Relaxed structures from a DFT study of H at the coincidence interface of Ir(111) with bcc Ta(110)

They can include metastable forms and reference structures, such as a clean host or a free molecule. Learned potentials proposed many of the starting structures, and made any amorphous part.

A periodic cell (HIr72Ta40), relaxed in r2SCAN with the first 22 atoms held:
113
Lattice="-4.078 7.0634 0 -6.7967 -7.0634 0 -0.947 -0.6161 22.7645" pbc="T T T"
Ta -8.378 -6.227 19.543
Ta -6.576 -2.019 19.515
Ta -7.019 0.836 19.543
Ta -5.216 5.044 19.515
Ta -5.884 -4.932 19.557
Ta -8.95 -3.5 19.553
Ta -9.434 -0.747 19.55
Ta -3.997 -0.747 19.55
Ta -4.524 2.131 19.557
Ta -7.591 3.563 19.553
Ir -7.077 -4.745 21.827
Ir -8.327 -2.372 21.829
Ir -5.56 -2.445 21.777
Ir -2.89 -2.372 21.829
Ir -2.92 2.25 21.818
Ir -8.357 2.25 21.818
Ir -5.717 2.318 21.827
Ir -4.201 4.618 21.777
Ir -7.022 -0.145 21.869
Ir -1.585 -0.145 21.869
Ir -9.772 0.006 21.919
Ir -4.335 0.006 21.919
Ir -7.432 -4.964 1.341
Ir -8.758 -2.609 1.335
Ir -6.053 -2.577 1.311
Ir -3.32 -2.609 1.335
Ir -10.137 -0.253 1.336
Ir -4.7 -0.253 1.337
Ir -6.073 2.099 1.341
Ir -4.694 4.486 1.311
Ir -7.452 -0.215 1.353
Ir -2.014 -0.216 1.353
Ir -8.806 2.152 1.357
Ir -3.369 2.152 1.357
Ir -6.07 -5.733 3.548
Ir -7.414 -3.376 3.546
Ir -8.786 -1.027 3.546
Ir -6.069 -1.02 3.547
Ir -3.347 -1.027 3.548
Ir -4.711 1.331 3.549
Ir -6.054 3.688 3.547
Ir -3.343 3.702 3.55
Ir -4.709 6.044 3.545
Ir -4.703 -3.361 3.55
Ir -7.432 1.338 3.552
Ir -1.995 1.337 3.553
Ir -7.435 -6.515 5.763
Ir -8.779 -4.158 5.762
Ir -6.059 -4.165 5.757
Ir -10.142 -1.8 5.762
Ir -7.421 -1.806 5.761
Ir -4.704 -1.799 5.761
Ir -1.983 -1.807 5.763
Ir -8.787 0.534 5.759
Ir -6.075 0.55 5.764
Ir -3.349 0.535 5.761
Ir -7.419 2.905 5.761
Ir -4.698 2.899 5.757
Ir -6.036 -2.611 7.948
Ir -8.763 2.08 7.949
Ir -7.42 -4.928 7.971
Ir -8.79 -2.574 7.973
Ir -3.352 -2.574 7.971
Ir -10.17 -0.218 7.975
Ir -7.438 -0.249 7.998
Ir -4.731 -0.217 7.976
Ir -2 -0.249 7.999
Ir -6.058 2.137 7.968
Ir -3.325 2.084 7.955
Ir -4.677 4.45 7.957
Ir -4.669 -3.446 10.139
Ir -7.412 -3.297 10.189
Ir -6.108 -1.07 10.243
Ir -3.303 3.616 10.162
Ir -6.056 3.762 10.203
Ir -4.749 5.992 10.242
Ir -6.082 -5.694 10.255
Ir -8.876 -0.996 10.3
Ir -3.442 -1.004 10.295
Ir -7.355 1.301 10.257
Ir -1.929 1.3 10.266
Ir -4.722 1.373 10.259
Ta -7.499 -4.286 12.506
Ta -4.984 -2.634 12.499
Ta -10.95 0.053 12.521
Ta -5.532 0.082 12.524
Ta -8.549 1.458 12.509
Ta -3.161 1.483 12.53
Ta -6.091 2.8 12.54
Ta -3.668 4.364 12.53
Ta -7.878 -1.439 12.566
Ta -2.433 -1.41 12.565
H -5.711 -4.278 13.158
Ta -8.939 -3.482 14.863
Ta -6.478 -2.067 14.911
Ta -9.462 -0.665 14.903
Ta -4.024 -0.659 14.899
Ta -7.039 0.758 14.896
Ta -1.605 0.754 14.89
Ta -4.583 2.163 14.89
Ta -7.572 3.586 14.876
Ta -5.116 4.982 14.898
Ta -5.952 -4.923 14.963
Ta -7.43 -4.196 17.209
Ta -5.001 -2.776 17.187
Ta -7.988 -1.358 17.192
Ta -2.548 -1.36 17.19
Ta -10.961 0.046 17.226
Ta -5.524 0.046 17.223
Ta -8.519 1.46 17.209
Ta -3.087 1.464 17.194
Ta -6.06 2.866 17.197
Ta -3.643 4.285 17.183

A periodic cell (HIr72Ta40), relaxed in r2SCAN with the first 22 atoms held:
113
Lattice="-4.078 7.0634 0 -6.7967 -7.0634 0 -0.947 -0.6161 22.7645" pbc="T T T"
Ta -8.378 -6.227 19.543
Ta -6.576 -2.019 19.515
Ta -7.019 0.836 19.543
Ta -5.216 5.044 19.515
Ta -5.884 -4.932 19.557
Ta -8.95 -3.5 19.553
Ta -9.434 -0.747 19.55
Ta -3.997 -0.747 19.55
Ta -4.524 2.131 19.557
Ta -7.591 3.563 19.553
Ir -7.077 -4.745 21.827
Ir -8.327 -2.372 21.829
Ir -5.56 -2.445 21.777
Ir -2.89 -2.372 21.829
Ir -2.92 2.25 21.818
Ir -8.357 2.25 21.818
Ir -5.717 2.318 21.827
Ir -4.201 4.618 21.777
Ir -7.022 -0.145 21.869
Ir -1.585 -0.145 21.869
Ir -9.772 0.006 21.919
Ir -4.335 0.006 21.919
Ir -7.437 -4.962 1.341
Ir -8.763 -2.606 1.335
Ir -6.058 -2.575 1.312
Ir -3.326 -2.607 1.336
Ir -10.142 -0.251 1.337
Ir -4.704 -0.25 1.338
Ir -6.078 2.102 1.342
Ir -4.699 4.488 1.311
Ir -7.456 -0.213 1.354
Ir -2.019 -0.213 1.353
Ir -8.811 2.155 1.357
Ir -3.374 2.155 1.357
Ir -6.079 -5.729 3.549
Ir -7.423 -3.372 3.545
Ir -8.793 -1.023 3.548
Ir -6.078 -1.016 3.548
Ir -3.356 -1.023 3.548
Ir -4.719 1.335 3.549
Ir -6.063 3.692 3.546
Ir -3.352 3.706 3.549
Ir -4.718 6.047 3.547
Ir -4.712 -3.357 3.55
Ir -7.441 1.342 3.553
Ir -2.003 1.341 3.552
Ir -8.791 -4.152 5.76
Ir -6.07 -4.159 5.756
Ir -10.155 -1.795 5.762
Ir -7.434 -1.801 5.763
Ir -4.717 -1.795 5.763
Ir -1.997 -1.801 5.763
Ir -8.799 0.54 5.759
Ir -3.362 0.54 5.76
Ir -6.087 0.554 5.764
Ir -0.65 0.554 5.764
Ir -7.431 2.912 5.761
Ir -4.71 2.904 5.757
Ir -7.433 -4.92 7.966
Ir -8.808 -2.567 7.972
Ir -6.057 -2.604 7.959
Ir -3.372 -2.565 7.976
Ir -10.186 -0.21 7.973
Ir -7.453 -0.241 7.998
Ir -4.746 -0.212 7.974
Ir -2.015 -0.242 8.001
Ir -8.778 2.093 7.951
Ir -6.071 2.145 7.967
Ir -3.338 2.091 7.954
Ir -4.697 4.46 7.957
Ir -4.69 -3.44 10.156
Ir -7.439 -3.291 10.207
Ir -6.133 -1.062 10.24
Ir -7.38 1.322 10.231
Ir -1.941 1.314 10.249
Ir -3.33 3.625 10.153
Ir -6.078 3.773 10.201
Ir -4.768 6 10.246
Ir -6.101 -5.686 10.258
Ir -8.891 -0.989 10.293
Ir -3.462 -0.988 10.313
Ir -4.735 1.382 10.258
Ta -7.417 -4.3 12.531
Ta -5 -2.693 12.534
Ta -7.88 -1.481 12.545
Ta -10.916 0.041 12.528
Ta -5.448 0.041 12.503
Ta -8.581 1.536 12.494
Ta -3.109 1.492 12.528
Ta -6.04 2.793 12.527
Ta -3.65 4.355 12.532
Ta -2.427 -1.421 12.566
H -7.264 0.247 13.123
Ta -5.92 -4.912 14.889
Ta -8.92 -3.496 14.863
Ta -6.459 -2.099 14.909
Ta -9.454 -0.676 14.912
Ta -4.005 -0.671 14.902
Ta -1.582 0.749 14.887
Ta -4.562 2.158 14.889
Ta -7.556 3.573 14.861
Ta -5.1 4.976 14.896
Ta -7.01 0.764 14.959
Ta -7.415 -4.204 17.195
Ta -4.991 -2.784 17.185
Ta -7.981 -1.365 17.193
Ta -2.539 -1.363 17.188
Ta -10.955 0.042 17.222
Ta -5.511 0.037 17.236
Ta -8.517 1.463 17.208
Ta -3.076 1.458 17.194
Ta -6.054 2.859 17.199
Ta -3.634 4.282 17.184

A periodic cell (HIr72Ta40), relaxed in r2SCAN with the first 22 atoms held:
113
Lattice="-4.078 7.0634 0 -6.7967 -7.0634 0 -0.947 -0.6161 22.7645" pbc="T T T"
Ta -8.378 -6.227 19.543
Ta -6.576 -2.019 19.515
Ta -7.019 0.836 19.543
Ta -5.216 5.044 19.515
Ta -5.884 -4.932 19.557
Ta -8.95 -3.5 19.553
Ta -9.434 -0.747 19.55
Ta -3.997 -0.747 19.55
Ta -4.524 2.131 19.557
Ta -7.591 3.563 19.553
Ir -7.077 -4.745 21.827
Ir -8.327 -2.372 21.829
Ir -5.56 -2.445 21.777
Ir -2.89 -2.372 21.829
Ir -2.92 2.25 21.818
Ir -8.357 2.25 21.818
Ir -5.717 2.318 21.827
Ir -4.201 4.618 21.777
Ir -7.022 -0.145 21.869
Ir -1.585 -0.145 21.869
Ir -9.772 0.006 21.919
Ir -4.335 0.006 21.919
Ir -7.434 -4.961 1.341
Ir -8.76 -2.606 1.336
Ir -6.054 -2.574 1.311
Ir -3.322 -2.606 1.337
Ir -10.139 -0.25 1.336
Ir -4.701 -0.25 1.338
Ir -6.074 2.103 1.341
Ir -4.695 4.489 1.312
Ir -7.453 -0.212 1.353
Ir -2.015 -0.213 1.354
Ir -8.808 2.156 1.356
Ir -3.37 2.156 1.357
Ir -6.072 -5.727 3.547
Ir -7.417 -3.371 3.546
Ir -8.787 -1.022 3.546
Ir -6.071 -1.015 3.546
Ir -3.35 -1.021 3.548
Ir -4.713 1.336 3.549
Ir -6.056 3.692 3.548
Ir -4.711 6.049 3.547
Ir -4.705 -3.357 3.551
Ir -7.435 1.342 3.55
Ir -1.997 1.343 3.552
Ir -3.345 3.707 3.551
Ir -7.439 -6.507 5.765
Ir -8.783 -4.152 5.763
Ir -6.062 -4.159 5.757
Ir -10.145 -1.794 5.764
Ir -7.425 -1.8 5.762
Ir -4.708 -1.793 5.759
Ir -1.985 -1.799 5.763
Ir -8.791 0.541 5.757
Ir -3.352 0.543 5.761
Ir -6.08 0.557 5.762
Ir -7.423 2.911 5.76
Ir -4.701 2.906 5.759
Ir -7.424 -4.918 7.974
Ir -8.79 -2.568 7.978
Ir -6.042 -2.604 7.95
Ir -3.355 -2.564 7.965
Ir -10.175 -0.209 7.974
Ir -7.443 -0.24 7.996
Ir -4.741 -0.209 7.971
Ir -2.005 -0.24 8
Ir -8.768 2.09 7.953
Ir -6.063 2.144 7.966
Ir -3.33 2.093 7.961
Ir -4.68 4.459 7.96
Ir -4.662 -3.437 10.137
Ir -7.407 -3.294 10.216
Ir -6.113 -1.058 10.237
Ir -3.303 3.625 10.164
Ir -6.058 3.765 10.191
Ir -4.755 6 10.249
Ir -6.086 -5.685 10.265
Ir -8.879 -0.985 10.289
Ir -3.442 -0.991 10.266
Ir -7.367 1.313 10.252
Ir -1.929 1.31 10.267
Ir -4.726 1.38 10.273
Ta -7.465 -4.285 12.543
Ta -5.108 -2.708 12.495
Ta -2.435 -1.387 12.533
Ta -5.512 0.029 12.531
Ta -10.944 0.061 12.533
Ta -8.584 1.466 12.518
Ta -3.145 1.486 12.529
Ta -6.044 2.739 12.508
Ta -3.676 4.364 12.534
Ta -7.91 -1.425 12.566
H -3.293 -3.017 13.071
Ta -5.942 -4.91 14.893
Ta -8.946 -3.488 14.868
Ta -6.481 -2.083 14.892
Ta -9.466 -0.665 14.904
Ta -4.025 -0.657 14.909
Ta -7.044 0.751 14.888
Ta -1.601 0.755 14.893
Ta -4.58 2.155 14.892
Ta -7.587 3.557 14.923
Ta -5.114 4.984 14.906
Ta -7.424 -4.198 17.196
Ta -5.007 -2.779 17.194
Ta -7.987 -1.363 17.189
Ta -2.551 -1.362 17.193
Ta -10.962 0.043 17.224
Ta -5.526 0.044 17.221
Ta -8.523 1.465 17.2
Ta -3.087 1.464 17.196
Ta -6.062 2.861 17.206
Ta -3.642 4.283 17.185

A periodic cell (HIr72Ta40), relaxed in r2SCAN with the first 22 atoms held:
113
Lattice="-4.078 7.0634 0 -6.7967 -7.0634 0 -0.947 -0.6161 22.7645" pbc="T T T"
Ta -8.378 -6.227 19.543
Ta -6.576 -2.019 19.515
Ta -7.019 0.836 19.543
Ta -5.216 5.044 19.515
Ta -5.884 -4.932 19.557
Ta -8.95 -3.5 19.553
Ta -9.434 -0.747 19.55
Ta -3.997 -0.747 19.55
Ta -4.524 2.131 19.557
Ta -7.591 3.563 19.553
Ir -7.077 -4.745 21.827
Ir -8.327 -2.372 21.829
Ir -5.56 -2.445 21.777
Ir -2.89 -2.372 21.829
Ir -2.92 2.25 21.818
Ir -8.357 2.25 21.818
Ir -5.717 2.318 21.827
Ir -4.201 4.618 21.777
Ir -7.022 -0.145 21.869
Ir -1.585 -0.145 21.869
Ir -9.772 0.006 21.919
Ir -4.335 0.006 21.919
Ir -7.432 -4.967 1.341
Ir -8.757 -2.613 1.336
Ir -6.052 -2.58 1.312
Ir -3.32 -2.613 1.336
Ir -10.136 -0.257 1.337
Ir -4.699 -0.257 1.337
Ir -6.072 2.096 1.341
Ir -4.693 4.483 1.312
Ir -7.451 -0.219 1.354
Ir -2.014 -0.22 1.353
Ir -8.806 2.149 1.357
Ir -3.369 2.149 1.357
Ir -6.07 -5.738 3.548
Ir -7.414 -3.382 3.548
Ir -8.784 -1.032 3.547
Ir -6.068 -1.025 3.547
Ir -3.347 -1.032 3.548
Ir -4.709 1.326 3.547
Ir -1.995 1.331 3.549
Ir -6.054 3.681 3.549
Ir -4.709 6.038 3.547
Ir -4.702 -3.367 3.551
Ir -7.431 1.332 3.551
Ir -3.343 3.696 3.55
Ir -7.435 -6.521 5.761
Ir -8.778 -4.167 5.762
Ir -6.057 -4.172 5.761
Ir -10.141 -1.808 5.761
Ir -7.419 -1.815 5.762
Ir -4.704 -1.808 5.762
Ir -1.983 -1.814 5.764
Ir -8.786 0.528 5.76
Ir -6.075 0.542 5.762
Ir -3.349 0.527 5.76
Ir -7.419 2.898 5.762
Ir -4.698 2.89 5.758
Ir -7.42 -4.939 7.975
Ir -8.788 -2.589 7.969
Ir -6.035 -2.623 7.958
Ir -3.353 -2.586 7.975
Ir -7.437 -0.258 7.996
Ir -2 -0.258 7.999
Ir -10.17 -0.225 7.969
Ir -4.731 -0.225 7.973
Ir -8.761 2.076 7.953
Ir -6.06 2.126 7.974
Ir -3.326 2.074 7.952
Ir -4.676 4.439 7.954
Ir -4.661 -3.463 10.17
Ir -7.411 -3.314 10.198
Ir -6.099 -1.08 10.246
Ir -8.865 -1.03 10.238
Ir -3.301 3.598 10.162
Ir -6.05 3.752 10.198
Ir -4.74 5.983 10.235
Ir -6.074 -5.71 10.255
Ir -3.437 -1.017 10.274
Ir -7.353 1.287 10.273
Ir -1.91 1.28 10.289
Ir -4.716 1.355 10.26
Ta -6.923 -6.961 12.507
Ta -7.437 -4.249 12.545
Ta -5.016 -2.655 12.526
Ta -7.868 -1.433 12.526
Ta -5.536 0.095 12.531
Ta -3.144 1.512 12.53
Ta -8.57 1.575 12.511
Ta -6.066 2.822 12.541
Ta -3.678 4.377 12.517
Ta -2.457 -1.399 12.559
H -9.185 -0.132 13.14
Ta -5.942 -4.864 14.907
Ta -8.942 -3.463 14.863
Ta -6.481 -2.053 14.893
Ta -4.023 -0.639 14.894
Ta -7.025 0.788 14.909
Ta -1.602 0.781 14.894
Ta -4.578 2.181 14.893
Ta -7.576 3.604 14.865
Ta -5.117 5.001 14.892
Ta -9.47 -0.652 14.961
Ta -7.426 -4.183 17.197
Ta -5.003 -2.763 17.183
Ta -7.983 -1.351 17.202
Ta -2.547 -1.347 17.188
Ta -10.965 0.059 17.235
Ta -5.521 0.053 17.223
Ta -8.52 1.477 17.201
Ta -3.084 1.474 17.195
Ta -6.062 2.877 17.197
Ta -3.643 4.299 17.186

A periodic cell (HIr72Ta40), relaxed in r2SCAN with the first 22 atoms held:
113
Lattice="-4.078 7.0634 0 -6.7967 -7.0634 0 -0.947 -0.6161 22.7645" pbc="T T T"
Ta -8.378 -6.227 19.543
Ta -6.576 -2.019 19.515
Ta -7.019 0.836 19.543
Ta -5.216 5.044 19.515
Ta -5.884 -4.932 19.557
Ta -8.95 -3.5 19.553
Ta -9.434 -0.747 19.55
Ta -3.997 -0.747 19.55
Ta -4.524 2.131 19.557
Ta -7.591 3.563 19.553
Ir -7.077 -4.745 21.827
Ir -8.327 -2.372 21.829
Ir -5.56 -2.445 21.777
Ir -2.89 -2.372 21.829
Ir -2.92 2.25 21.818
Ir -8.357 2.25 21.818
Ir -5.717 2.318 21.827
Ir -4.201 4.618 21.777
Ir -7.022 -0.145 21.869
Ir -1.585 -0.145 21.869
Ir -9.772 0.006 21.919
Ir -4.335 0.006 21.919
Ir -7.435 -4.962 1.341
Ir -8.76 -2.607 1.335
Ir -6.055 -2.576 1.311
Ir -3.323 -2.607 1.336
Ir -10.14 -0.251 1.336
Ir -4.702 -0.251 1.338
Ir -6.075 2.101 1.341
Ir -4.696 4.488 1.311
Ir -7.454 -0.213 1.353
Ir -2.016 -0.214 1.354
Ir -8.809 2.154 1.357
Ir -3.371 2.154 1.357
Ir -6.074 -5.729 3.549
Ir -7.419 -3.373 3.545
Ir -4.707 -3.358 3.55
Ir -8.789 -1.024 3.545
Ir -6.073 -1.017 3.546
Ir -3.351 -1.023 3.548
Ir -4.715 1.334 3.549
Ir -6.058 3.691 3.547
Ir -4.712 6.047 3.546
Ir -7.436 1.34 3.551
Ir -1.998 1.341 3.553
Ir -3.347 3.705 3.55
Ir -7.441 -6.51 5.765
Ir -8.785 -4.154 5.762
Ir -6.064 -4.161 5.757
Ir -10.148 -1.796 5.763
Ir -7.428 -1.802 5.763
Ir -4.711 -1.795 5.759
Ir -1.989 -1.801 5.762
Ir -8.794 0.538 5.758
Ir -3.355 0.539 5.761
Ir -6.081 0.553 5.763
Ir -7.425 2.909 5.76
Ir -4.703 2.903 5.757
Ir -7.426 -4.921 7.971
Ir -8.797 -2.569 7.978
Ir -6.049 -2.605 7.951
Ir -3.362 -2.566 7.965
Ir -10.177 -0.213 7.975
Ir -7.445 -0.243 7.998
Ir -4.741 -0.212 7.976
Ir -2.007 -0.243 8
Ir -8.771 2.088 7.951
Ir -6.064 2.142 7.964
Ir -3.332 2.091 7.957
Ir -4.686 4.456 7.957
Ir -4.677 -3.434 10.134
Ir -7.418 -3.295 10.21
Ir -6.114 -1.061 10.246
Ir -7.363 1.313 10.244
Ir -3.314 3.624 10.16
Ir -6.069 3.768 10.191
Ir -4.757 5.997 10.244
Ir -6.087 -5.689 10.262
Ir -8.88 -0.986 10.301
Ir -3.443 -0.992 10.285
Ir -1.928 1.31 10.261
Ir -4.725 1.38 10.266
Ta -7.428 -4.284 12.54
Ta -5.059 -2.662 12.499
Ta -10.964 0.051 12.531
Ta -5.517 0.062 12.532
Ta -8.584 1.443 12.502
Ta -3.126 1.486 12.527
Ta -6.012 2.769 12.512
Ta -3.646 4.368 12.535
Ta -7.888 -1.432 12.569
Ta -2.437 -1.412 12.553
H -7.819 3.103 13.082
Ta -5.943 -4.915 14.904
Ta -8.933 -3.492 14.864
Ta -6.472 -2.089 14.898
Ta -9.462 -0.668 14.904
Ta -4.016 -0.668 14.898
Ta -7.035 0.738 14.903
Ta -1.598 0.752 14.893
Ta -4.572 2.151 14.89
Ta -7.564 3.586 14.926
Ta -5.113 4.979 14.897
Ta -7.424 -4.201 17.197
Ta -5.003 -2.78 17.195
Ta -7.984 -1.366 17.19
Ta -2.547 -1.367 17.192
Ta -10.96 0.041 17.225
Ta -5.52 0.038 17.222
Ta -8.52 1.459 17.201
Ta -3.084 1.461 17.194
Ta -6.057 2.86 17.207
Ta -3.642 4.281 17.183

A periodic cell (HIr72Ta40), relaxed in r2SCAN with the first 22 atoms held:
113
Lattice="-4.078 7.0634 0 -6.7967 -7.0634 0 -0.947 -0.6161 22.7645" pbc="T T T"
Ta -8.378 -6.227 19.543
Ta -6.576 -2.019 19.515
Ta -7.019 0.836 19.543
Ta -5.216 5.044 19.515
Ta -5.884 -4.932 19.557
Ta -8.95 -3.5 19.553
Ta -9.434 -0.747 19.55
Ta -3.997 -0.747 19.55
Ta -4.524 2.131 19.557
Ta -7.591 3.563 19.553
Ir -7.077 -4.745 21.827
Ir -8.327 -2.372 21.829
Ir -5.56 -2.445 21.777
Ir -2.89 -2.372 21.829
Ir -2.92 2.25 21.818
Ir -8.357 2.25 21.818
Ir -5.717 2.318 21.827
Ir -4.201 4.618 21.777
Ir -7.022 -0.145 21.869
Ir -1.585 -0.145 21.869
Ir -9.772 0.006 21.919
Ir -4.335 0.006 21.919
Ir -7.429 -4.967 1.34
Ir -8.755 -2.612 1.335
Ir -6.05 -2.58 1.311
Ir -3.317 -2.612 1.336
Ir -10.134 -0.257 1.337
Ir -4.696 -0.257 1.337
Ir -6.069 2.096 1.34
Ir -4.69 4.483 1.311
Ir -7.448 -0.219 1.353
Ir -2.011 -0.219 1.354
Ir -8.802 2.15 1.356
Ir -3.365 2.15 1.357
Ir -6.063 -5.737 3.546
Ir -7.408 -3.382 3.549
Ir -8.779 -1.032 3.546
Ir -6.063 -1.025 3.547
Ir -3.342 -1.032 3.547
Ir -7.427 1.332 3.548
Ir -4.705 1.326 3.548
Ir -6.048 3.681 3.548
Ir -4.703 6.039 3.547
Ir -4.697 -3.367 3.55
Ir -1.989 1.332 3.55
Ir -3.337 3.696 3.551
Ir -7.427 -6.52 5.762
Ir -8.772 -4.165 5.762
Ir -6.051 -4.173 5.758
Ir -10.133 -1.807 5.761
Ir -7.413 -1.813 5.764
Ir -4.697 -1.807 5.761
Ir -1.974 -1.814 5.761
Ir -8.778 0.527 5.759
Ir -6.069 0.544 5.761
Ir -3.341 0.528 5.759
Ir -7.412 2.897 5.76
Ir -4.69 2.891 5.759
Ir -7.411 -4.937 7.975
Ir -8.778 -2.586 7.975
Ir -6.026 -2.624 7.953
Ir -3.34 -2.586 7.967
Ir -7.429 -0.257 8
Ir -1.989 -0.256 7.995
Ir -10.159 -0.223 7.971
Ir -4.725 -0.224 7.97
Ir -8.755 2.074 7.951
Ir -6.052 2.126 7.973
Ir -3.315 2.077 7.954
Ir -4.664 4.442 7.955
Ir -4.649 -3.468 10.154
Ir -7.395 -3.31 10.207
Ir -6.086 -1.076 10.238
Ir -3.412 -1.021 10.231
Ir -3.289 3.603 10.162
Ir -6.039 3.747 10.192
Ir -4.73 5.984 10.243
Ir -6.069 -5.71 10.258
Ir -8.865 -1.015 10.275
Ir -7.337 1.281 10.291
Ir -1.912 1.287 10.282
Ir -4.707 1.357 10.259
Ta -7.456 -4.266 12.542
Ta -5.06 -2.705 12.501
Ta -2.416 -1.398 12.525
Ta -10.955 0.08 12.529
Ta -5.596 0.131 12.508
Ta -8.584 1.506 12.529
Ta -3.151 1.526 12.525
Ta -6.106 2.845 12.549
Ta -3.664 4.381 12.524
Ta -7.899 -1.416 12.561
H -4.237 -1.1 13.132
Ta -5.949 -4.892 14.893
Ta -8.946 -3.473 14.865
Ta -6.497 -2.074 14.906
Ta -9.469 -0.649 14.897
Ta -7.052 0.773 14.901
Ta -1.608 0.773 14.892
Ta -4.59 2.179 14.892
Ta -7.591 3.584 14.882
Ta -5.129 4.997 14.89
Ta -4.032 -0.628 14.962
Ta -7.428 -4.192 17.196
Ta -5.008 -2.77 17.188
Ta -7.994 -1.353 17.191
Ta -2.548 -1.354 17.203
Ta -10.967 0.048 17.221
Ta -5.532 0.055 17.237
Ta -8.528 1.469 17.196
Ta -3.088 1.47 17.2
Ta -6.066 2.873 17.197
Ta -3.648 4.294 17.181

A periodic cell (HIr71Ta40), relaxed in r2SCAN with the first 22 atoms held:
112
Lattice="-4.078 7.0634 0 -6.7967 -7.0634 0 -0.947 -0.6161 22.7645" pbc="T T T"
Ta -8.378 -6.227 19.543
Ta -6.576 -2.019 19.515
Ta -7.019 0.836 19.543
Ta -5.216 5.044 19.515
Ta -5.884 -4.932 19.557
Ta -8.95 -3.5 19.553
Ta -9.434 -0.747 19.55
Ta -3.997 -0.747 19.55
Ta -4.524 2.131 19.557
Ta -7.591 3.563 19.553
Ir -7.077 -4.745 21.827
Ir -8.327 -2.372 21.829
Ir -5.56 -2.445 21.777
Ir -2.89 -2.372 21.829
Ir -2.92 2.25 21.818
Ir -8.357 2.25 21.818
Ir -5.717 2.318 21.827
Ir -4.201 4.618 21.777
Ir -7.022 -0.145 21.869
Ir -1.585 -0.145 21.869
Ir -9.772 0.006 21.919
Ir -4.335 0.006 21.919
Ir -7.44 -4.943 1.349
Ir -8.766 -2.588 1.341
Ir -6.061 -2.559 1.319
Ir -3.331 -2.586 1.348
Ir -10.144 -0.233 1.343
Ir -4.71 -0.23 1.349
Ir -6.082 2.122 1.35
Ir -4.703 4.506 1.317
Ir -4.736 -4.891 1.363
Ir -7.457 -0.195 1.362
Ir -2.023 -0.196 1.364
Ir -3.378 2.171 1.363
Ir -6.085 -5.7 3.559
Ir -7.429 -3.343 3.552
Ir -4.716 -3.327 3.567
Ir -8.801 -0.995 3.553
Ir -6.093 -0.988 3.572
Ir -3.359 -0.986 3.583
Ir -7.446 1.373 3.566
Ir -4.726 1.364 3.555
Ir -2.009 1.373 3.561
Ir -6.071 3.724 3.551
Ir -3.357 3.735 3.566
Ir -4.722 6.078 3.554
Ir -7.456 -6.468 5.782
Ir -8.801 -4.11 5.782
Ir -6.08 -4.123 5.77
Ir -10.163 -1.76 5.778
Ir -7.448 -1.766 5.786
Ir -4.73 -1.752 5.78
Ir -2.005 -1.761 5.776
Ir -8.807 0.576 5.771
Ir -6.092 0.598 5.785
Ir -3.377 0.599 5.785
Ir -4.718 2.947 5.767
Ir -7.438 2.951 5.781
Ir -7.451 -4.863 7.984
Ir -6.067 -2.561 7.978
Ir -8.834 -2.531 8.025
Ir -3.38 -2.508 7.987
Ir -10.196 -0.182 7.99
Ir -7.459 -0.194 8.022
Ir -4.759 -0.16 8.007
Ir -2.038 -0.173 8.005
Ir -8.79 2.134 7.978
Ir -6.066 2.2 7.976
Ir -3.347 2.191 8.006
Ir -4.708 4.519 7.973
Ir -4.699 -3.385 10.156
Ir -7.452 -3.255 10.235
Ir -6.16 -1.023 10.241
Ir -1.957 1.398 10.24
Ir -6.101 3.845 10.205
Ir -4.8 6.077 10.197
Ir -6.115 -5.646 10.307
Ir -8.908 -0.951 10.287
Ir -3.456 -0.889 10.34
Ir -7.367 1.366 10.259
Ir -4.667 1.55 10.341
H -4.347 3.213 10.334
Ta -3.576 4.099 12.216
Ta -7.425 -4.439 12.506
Ta -5.04 -2.771 12.547
Ta -7.903 -1.539 12.536
Ta -10.83 -0.182 12.506
Ta -5.517 -0.039 12.537
Ta -8.56 1.415 12.529
Ta -6.058 2.685 12.532
Ta -2.407 -1.555 12.553
Ta -3.083 1.265 12.554
Ta -8.95 -3.594 14.782
Ta -5.05 4.857 14.817
Ta -5.927 -4.994 14.883
Ta -6.489 -2.173 14.886
Ta -9.436 -0.758 14.883
Ta -4.011 -0.758 14.902
Ta -1.555 0.635 14.858
Ta -7.03 0.677 14.887
Ta -4.562 2.05 14.885
Ta -7.565 3.492 14.855
Ta -7.422 -4.249 17.179
Ta -4.997 -2.816 17.181
Ta -7.988 -1.413 17.179
Ta -2.53 -1.413 17.177
Ta -10.948 -0.012 17.206
Ta -5.518 -0.001 17.226
Ta -8.518 1.427 17.195
Ta -3.075 1.409 17.186
Ta -6.052 2.824 17.188
Ta -3.635 4.226 17.159
